Relaxed structures from a DFT study of SiMeCl3 adsorbed on bare Ir(111)

They can include metastable forms and reference structures, such as a clean host or a free molecule. Learned potentials proposed many of the starting structures, and made any amorphous part.

A slab (CCl3H3Ir64Si), relaxed in r2SCAN+rVV10 with the first 32 atoms held:
72
Lattice="10.8437 0 0 -5.4218 9.3909 0 0 0 28" pbc="T T F"
Ir 0 1.565 5
Ir 2.711 1.565 5
Ir 5.422 1.565 5
Ir 8.133 1.565 5
Ir -1.355 3.913 5
Ir 1.355 3.913 5
Ir 4.066 3.913 5
Ir 6.777 3.913 5
Ir -2.711 6.261 5
Ir 0 6.261 5
Ir 2.711 6.261 5
Ir 5.422 6.261 5
Ir -4.066 8.608 5
Ir -1.355 8.608 5
Ir 1.355 8.608 5
Ir 4.066 8.608 5
Ir 1.355 0.783 7.213
Ir 4.066 0.783 7.213
Ir 6.777 0.783 7.213
Ir 9.488 0.783 7.213
Ir 0 3.13 7.213
Ir 2.711 3.13 7.213
Ir 5.422 3.13 7.213
Ir 8.133 3.13 7.213
Ir -1.355 5.478 7.213
Ir 1.355 5.478 7.213
Ir 4.066 5.478 7.213
Ir 6.777 5.478 7.213
Ir -2.711 7.826 7.213
Ir 0 7.826 7.213
Ir 2.711 7.826 7.213
Ir 5.422 7.826 7.213
Ir -1.349 2.343 9.389
Ir 1.361 2.345 9.396
Ir 4.071 2.346 9.392
Ir 6.783 2.344 9.392
Ir -2.706 4.693 9.389
Ir 0.008 4.693 9.405
Ir 2.714 4.692 9.399
Ir 5.428 4.693 9.389
Ir -4.061 7.04 9.389
Ir -1.349 7.039 9.395
Ir 1.359 7.039 9.398
Ir 4.073 7.041 9.389
Ir -5.416 9.386 9.389
Ir -2.706 9.387 9.387
Ir 0.006 9.387 9.392
Ir 2.718 9.389 9.389
Ir 0.001 1.556 11.56
Ir 2.721 1.555 11.559
Ir 5.427 1.562 11.566
Ir 8.137 1.561 11.564
Ir -1.36 3.904 11.56
Ir 1.364 3.905 11.584
Ir 4.08 3.909 11.562
Ir 6.782 3.91 11.563
Ir -2.713 6.256 11.561
Ir 0.004 6.263 11.583
Ir 2.725 6.263 11.56
Ir 5.427 6.258 11.563
Ir -4.061 8.605 11.563
Ir -1.353 8.613 11.56
Ir 1.363 8.613 11.561
Ir 4.072 8.605 11.564
H -1.752 3.665 14.211
Cl 1.619 3.701 14.575
Cl -0.037 6.563 14.597
C -1.515 3.791 15.274
Si 0.061 4.704 15.465
H -1.436 2.802 15.729
H -2.33 4.343 15.746
Cl 0.546 4.966 17.424

A slab (CCl3H3Ir64Si), relaxed in r2SCAN+rVV10 with the first 32 atoms held:
72
Lattice="10.8437 0 0 -5.4218 9.3909 0 0 0 28" pbc="T T F"
Ir 0 1.565 5
Ir 2.711 1.565 5
Ir 5.422 1.565 5
Ir 8.133 1.565 5
Ir -1.355 3.913 5
Ir 1.355 3.913 5
Ir 4.066 3.913 5
Ir 6.777 3.913 5
Ir -2.711 6.261 5
Ir 0 6.261 5
Ir 2.711 6.261 5
Ir 5.422 6.261 5
Ir -4.066 8.608 5
Ir -1.355 8.608 5
Ir 1.355 8.608 5
Ir 4.066 8.608 5
Ir 1.355 0.783 7.213
Ir 4.066 0.783 7.213
Ir 6.777 0.783 7.213
Ir 9.488 0.783 7.213
Ir 0 3.13 7.213
Ir 2.711 3.13 7.213
Ir 5.422 3.13 7.213
Ir 8.133 3.13 7.213
Ir -1.355 5.478 7.213
Ir 1.355 5.478 7.213
Ir 4.066 5.478 7.213
Ir 6.777 5.478 7.213
Ir -2.711 7.826 7.213
Ir 0 7.826 7.213
Ir 2.711 7.826 7.213
Ir 5.422 7.826 7.213
Ir -1.35 2.344 9.391
Ir 1.361 2.343 9.392
Ir 4.072 2.345 9.391
Ir 6.783 2.345 9.393
Ir -2.706 4.692 9.391
Ir 0.007 4.693 9.399
Ir 2.715 4.693 9.4
Ir 5.427 4.692 9.391
Ir -4.061 7.04 9.389
Ir -1.35 7.04 9.392
Ir 1.361 7.039 9.399
Ir 4.073 7.041 9.392
Ir -5.415 9.387 9.388
Ir -2.706 9.387 9.389
Ir 0.005 9.388 9.391
Ir 2.717 9.388 9.391
Ir 0.002 1.559 11.561
Ir 2.719 1.558 11.561
Ir 5.427 1.562 11.565
Ir 8.138 1.562 11.565
Ir -1.357 3.906 11.562
Ir 1.361 3.905 11.573
Ir 4.077 3.906 11.563
Ir 6.782 3.91 11.565
Ir -2.71 6.256 11.561
Ir 0.001 6.26 11.574
Ir 2.721 6.261 11.572
Ir 5.431 6.257 11.561
Ir -4.061 8.605 11.564
Ir -1.352 8.61 11.561
Ir 1.361 8.613 11.562
Ir 4.072 8.609 11.561
Cl 1.353 3.557 14.771
Cl -0.303 6.426 14.765
Cl 3.009 6.426 14.792
Si 1.347 5.468 15.493
C 1.33 5.462 17.33
H 0.439 4.948 17.692
H 2.214 4.949 17.711
H 1.326 6.486 17.706

A slab (CCl3H3Ir64Si), relaxed in r2SCAN+rVV10 with the first 32 atoms held:
72
Lattice="10.8437 0 0 -5.4218 9.3909 0 0 0 28" pbc="T T F"
Ir 0 1.565 5
Ir 2.711 1.565 5
Ir 5.422 1.565 5
Ir 8.133 1.565 5
Ir -1.355 3.913 5
Ir 1.355 3.913 5
Ir 4.066 3.913 5
Ir 6.777 3.913 5
Ir -2.711 6.261 5
Ir 0 6.261 5
Ir 2.711 6.261 5
Ir 5.422 6.261 5
Ir -4.066 8.608 5
Ir -1.355 8.608 5
Ir 1.355 8.608 5
Ir 4.066 8.608 5
Ir 1.355 0.783 7.213
Ir 4.066 0.783 7.213
Ir 6.777 0.783 7.213
Ir 9.488 0.783 7.213
Ir 0 3.13 7.213
Ir 2.711 3.13 7.213
Ir 5.422 3.13 7.213
Ir 8.133 3.13 7.213
Ir -1.355 5.478 7.213
Ir 1.355 5.478 7.213
Ir 4.066 5.478 7.213
Ir 6.777 5.478 7.213
Ir -2.711 7.826 7.213
Ir 0 7.826 7.213
Ir 2.711 7.826 7.213
Ir 5.422 7.826 7.213
Ir 1.38 2.347 9.444
Ir 4.068 2.345 9.392
Ir 6.761 2.329 9.417
Ir -1.344 2.352 9.387
Ir -2.701 4.694 9.378
Ir 0.009 4.695 9.408
Ir 2.704 4.692 9.404
Ir 5.424 4.691 9.384
Ir -4.053 7.039 9.39
Ir 1.354 7.032 9.395
Ir 4.065 7.036 9.383
Ir -1.344 7.059 9.424
Ir -5.417 9.386 9.38
Ir -2.701 9.386 9.395
Ir 0.005 9.384 9.391
Ir 2.711 9.38 9.39
Ir -0.019 1.546 11.556
Ir 2.682 1.568 11.584
Ir 5.473 1.586 11.588
Ir 8.152 1.562 11.562
Ir -1.385 3.895 11.554
Ir 1.365 3.902 11.627
Ir 4.092 3.943 11.554
Ir 6.783 3.919 11.555
Ir -2.725 6.248 11.559
Ir 2.741 6.274 11.554
Ir 5.428 6.257 11.562
Ir -4.099 8.588 11.558
Ir -1.357 8.57 11.58
Ir 1.396 8.599 11.555
Ir 4.073 8.608 11.563
Ir 0.007 6.257 11.669
Cl 4.066 0.786 13.496
Si 0.159 5.955 13.93
Cl 1.272 4.063 14.134
H 2.123 7.22 14.686
Cl -1.623 5.525 14.912
C 1.098 7.103 15.045
H 0.615 8.084 15.034
H 1.109 6.728 16.071

A slab (CCl3H3Ir64Si), relaxed in rev-vdW-DF2 with the first 32 atoms held:
72
Lattice="10.9141 0 0 -5.4571 9.4519 0 0 0 28.182" pbc="T T F"
Ir 0 1.575 5.033
Ir 2.729 1.575 5.033
Ir 5.457 1.575 5.033
Ir 8.186 1.575 5.033
Ir -1.364 3.938 5.033
Ir 1.364 3.938 5.033
Ir 4.092 3.938 5.033
Ir 6.821 3.938 5.033
Ir -2.729 6.302 5.033
Ir 0 6.302 5.033
Ir 2.729 6.302 5.033
Ir 5.457 6.302 5.033
Ir -4.092 8.664 5.033
Ir -1.364 8.664 5.033
Ir 1.364 8.664 5.033
Ir 4.092 8.664 5.033
Ir 1.364 0.788 7.26
Ir 4.092 0.788 7.26
Ir 6.821 0.788 7.26
Ir 9.55 0.788 7.26
Ir 0 3.15 7.26
Ir 2.729 3.15 7.26
Ir 5.457 3.15 7.26
Ir 8.186 3.15 7.26
Ir -1.364 5.514 7.26
Ir 1.364 5.514 7.26
Ir 4.092 5.514 7.26
Ir 6.821 5.514 7.26
Ir -2.729 7.877 7.26
Ir 0 7.877 7.26
Ir 2.729 7.877 7.26
Ir 5.457 7.877 7.26
Ir -2.725 9.449 9.449
Ir -1.359 2.359 9.45
Ir 1.369 2.361 9.456
Ir 4.097 2.361 9.453
Ir 6.826 2.36 9.453
Ir -2.725 4.724 9.45
Ir 0.007 4.724 9.463
Ir 2.731 4.723 9.458
Ir 5.462 4.724 9.451
Ir -4.089 7.086 9.451
Ir -1.359 7.086 9.455
Ir 1.367 7.085 9.457
Ir 4.098 7.087 9.45
Ir -5.452 9.449 9.45
Ir 0.005 9.449 9.453
Ir 2.734 9.45 9.451
Ir 0 1.569 11.637
Ir 2.736 1.568 11.636
Ir 5.461 1.574 11.641
Ir 8.189 1.573 11.64
Ir -1.369 3.932 11.636
Ir 4.103 3.935 11.638
Ir 6.824 3.937 11.639
Ir -2.73 6.298 11.637
Ir 2.739 6.303 11.636
Ir 5.46 6.3 11.639
Ir -4.089 8.662 11.639
Ir -1.363 8.668 11.636
Ir 1.369 8.668 11.637
Ir 4.096 8.662 11.64
Ir 1.37 3.933 11.655
Ir 0.002 6.304 11.654
H -1.743 3.719 14.346
Cl 1.628 3.742 14.755
Cl -0.033 6.626 14.768
C -1.529 3.84 15.422
Si 0.057 4.754 15.64
H -1.458 2.843 15.881
H -2.356 4.398 15.884
Cl 0.525 5.013 17.619

A slab (CCl3H3Ir64Si), relaxed in vdW-DF2 with the first 32 atoms held:
72
Lattice="11.2731 0 0 -5.6365 9.7628 0 0 0 29.1088" pbc="T T F"
Ir 0 1.627 5.198
Ir 2.818 1.627 5.198
Ir 5.637 1.627 5.198
Ir 8.455 1.627 5.198
Ir -1.409 4.068 5.198
Ir 1.409 4.068 5.198
Ir 4.227 4.068 5.198
Ir 7.045 4.068 5.198
Ir -2.818 6.509 5.198
Ir 0 6.509 5.198
Ir 2.818 6.509 5.198
Ir 5.637 6.509 5.198
Ir -4.227 8.949 5.198
Ir -1.409 8.949 5.198
Ir 1.409 8.949 5.198
Ir 4.227 8.949 5.198
Ir 1.409 0.814 7.499
Ir 4.227 0.814 7.499
Ir 7.045 0.814 7.499
Ir 9.864 0.814 7.499
Ir 0 3.254 7.499
Ir 2.818 3.254 7.499
Ir 5.637 3.254 7.499
Ir 8.455 3.254 7.499
Ir -1.409 5.695 7.499
Ir 1.409 5.695 7.499
Ir 4.227 5.695 7.499
Ir 7.045 5.695 7.499
Ir -2.818 8.136 7.499
Ir 0 8.136 7.499
Ir 2.818 8.136 7.499
Ir 5.637 8.136 7.499
Ir 5.638 -0.001 9.76
Ir 8.457 0 9.759
Ir -1.408 2.439 9.758
Ir 1.411 2.44 9.76
Ir 4.229 2.44 9.76
Ir 7.047 2.44 9.76
Ir -2.817 4.881 9.758
Ir 0.002 4.881 9.763
Ir 2.819 4.881 9.761
Ir 5.638 4.881 9.759
Ir -4.226 7.321 9.759
Ir -1.408 7.321 9.76
Ir 1.41 7.321 9.761
Ir 4.23 7.322 9.759
Ir -5.635 9.761 9.759
Ir -2.818 9.762 9.758
Ir 0.001 1.624 12.021
Ir 2.822 1.624 12.021
Ir 5.639 1.626 12.023
Ir 8.457 1.626 12.023
Ir -1.411 4.064 12.019
Ir 1.413 4.065 12.026
Ir 4.232 4.066 12.021
Ir 7.048 4.067 12.022
Ir -2.819 6.507 12.021
Ir 0.002 6.51 12.026
Ir 2.824 6.509 12.02
Ir 5.638 6.507 12.022
Ir -4.225 8.948 12.022
Ir 4.229 8.948 12.023
Ir -1.408 8.95 12.021
Ir 1.412 8.95 12.021
H -1.638 3.891 14.966
Cl 1.722 3.924 15.58
Cl 0.004 6.822 15.583
C -1.492 3.975 16.047
Si 0.08 4.908 16.403
H -1.438 2.971 16.473
H -2.347 4.501 16.477
Cl 0.397 5.094 18.443

A slab (CCl3H3Ir64Si), relaxed in rev-vdW-DF2 with the first 32 atoms held:
72
Lattice="10.9141 0 0 -5.4571 9.4519 0 0 0 28.182" pbc="T T F"
Ir 0 1.575 5.033
Ir 2.729 1.575 5.033
Ir 5.457 1.575 5.033
Ir 8.186 1.575 5.033
Ir -1.364 3.938 5.033
Ir 1.364 3.938 5.033
Ir 4.092 3.938 5.033
Ir 6.821 3.938 5.033
Ir -2.729 6.302 5.033
Ir 0 6.302 5.033
Ir 2.729 6.302 5.033
Ir 5.457 6.302 5.033
Ir -4.092 8.664 5.033
Ir -1.364 8.664 5.033
Ir 1.364 8.664 5.033
Ir 4.092 8.664 5.033
Ir 1.364 0.788 7.26
Ir 4.092 0.788 7.26
Ir 6.821 0.788 7.26
Ir 9.55 0.788 7.26
Ir 0 3.15 7.26
Ir 2.729 3.15 7.26
Ir 5.457 3.15 7.26
Ir 8.186 3.15 7.26
Ir -1.364 5.514 7.26
Ir 1.364 5.514 7.26
Ir 4.092 5.514 7.26
Ir 6.821 5.514 7.26
Ir -2.729 7.877 7.26
Ir 0 7.877 7.26
Ir 2.729 7.877 7.26
Ir 5.457 7.877 7.26
Ir -1.355 2.367 9.447
Ir -2.72 4.725 9.439
Ir 5.459 4.723 9.445
Ir -4.081 7.085 9.45
Ir 4.091 7.083 9.445
Ir -5.453 9.448 9.441
Ir 2.729 9.442 9.45
Ir 6.805 2.346 9.476
Ir 1.387 2.364 9.503
Ir 4.094 2.361 9.454
Ir 0.008 4.726 9.468
Ir 2.72 4.723 9.465
Ir -1.353 7.105 9.484
Ir 1.362 7.079 9.456
Ir -2.719 9.448 9.457
Ir 0.004 9.446 9.453
Ir -0.021 1.558 11.632
Ir 8.205 1.573 11.637
Ir -1.395 3.921 11.63
Ir 6.827 3.946 11.631
Ir 4.117 3.969 11.63
Ir -2.745 6.289 11.634
Ir 2.757 6.315 11.63
Ir 5.462 6.299 11.637
Ir -4.126 8.645 11.633
Ir 1.403 8.656 11.63
Ir 4.099 8.664 11.639
Ir 2.697 1.58 11.657
Ir 5.508 1.598 11.662
Ir 1.372 3.929 11.7
Ir 0.006 6.298 11.741
Ir -1.367 8.624 11.654
Cl 4.095 0.789 13.582
Si 0.161 5.999 14.02
Cl 1.282 4.092 14.218
H 2.137 7.266 14.79
Cl -1.63 5.558 15.009
H 0.616 8.134 15.146
C 1.104 7.147 15.151
H 1.112 6.757 16.179

A slab (CCl3H3Ir64Si), relaxed in vdW-DF2 with the first 32 atoms held:
72
Lattice="11.2731 0 0 -5.6365 9.7628 0 0 0 29.1088" pbc="T T F"
Ir 0 1.627 5.198
Ir 2.818 1.627 5.198
Ir 5.637 1.627 5.198
Ir 8.455 1.627 5.198
Ir -1.409 4.068 5.198
Ir 1.409 4.068 5.198
Ir 4.227 4.068 5.198
Ir 7.045 4.068 5.198
Ir -2.818 6.509 5.198
Ir 0 6.509 5.198
Ir 2.818 6.509 5.198
Ir 5.637 6.509 5.198
Ir -4.227 8.949 5.198
Ir -1.409 8.949 5.198
Ir 1.409 8.949 5.198
Ir 4.227 8.949 5.198
Ir 1.409 0.814 7.499
Ir 4.227 0.814 7.499
Ir 7.045 0.814 7.499
Ir 9.864 0.814 7.499
Ir 0 3.254 7.499
Ir 2.818 3.254 7.499
Ir 5.637 3.254 7.499
Ir 8.455 3.254 7.499
Ir -1.409 5.695 7.499
Ir 1.409 5.695 7.499
Ir 4.227 5.695 7.499
Ir 7.045 5.695 7.499
Ir -2.818 8.136 7.499
Ir 0 8.136 7.499
Ir 2.818 8.136 7.499
Ir 5.637 8.136 7.499
Ir -1.4 2.448 9.75
Ir -2.809 4.882 9.741
Ir 5.637 4.88 9.748
Ir 4.221 7.317 9.75
Ir 5.637 9.759 9.744
Ir 1.437 2.443 9.823
Ir 4.226 2.439 9.761
Ir 7.019 2.418 9.79
Ir 0.005 4.889 9.773
Ir 2.806 4.882 9.768
Ir -4.216 7.319 9.754
Ir -1.394 7.344 9.8
Ir 1.399 7.309 9.765
Ir -2.81 9.758 9.765
Ir 0.002 9.755 9.759
Ir 2.815 9.752 9.754
Ir -0.026 1.607 12.012
Ir 2.773 1.636 12.038
Ir 8.479 1.623 12.018
Ir 5.7 1.658 12.043
Ir -1.445 4.051 12
Ir 4.251 4.106 12.006
Ir 7.049 4.08 12.009
Ir -2.838 6.495 12.012
Ir 2.846 6.524 12.005
Ir 5.641 6.506 12.017
Ir -4.268 8.927 12.011
Ir -1.413 8.894 12.03
Ir 1.45 8.938 12.006
Ir 4.231 8.95 12.019
Ir 1.416 4.059 12.074
Ir 0.007 6.502 12.203
Cl 4.233 0.829 14.091
Si 0.144 6.228 14.533
Cl 1.284 4.321 14.805
H 2.087 7.573 15.302
Cl -1.69 5.818 15.516
C 1.06 7.441 15.649
H 0.552 8.409 15.619
H 1.067 7.077 16.678
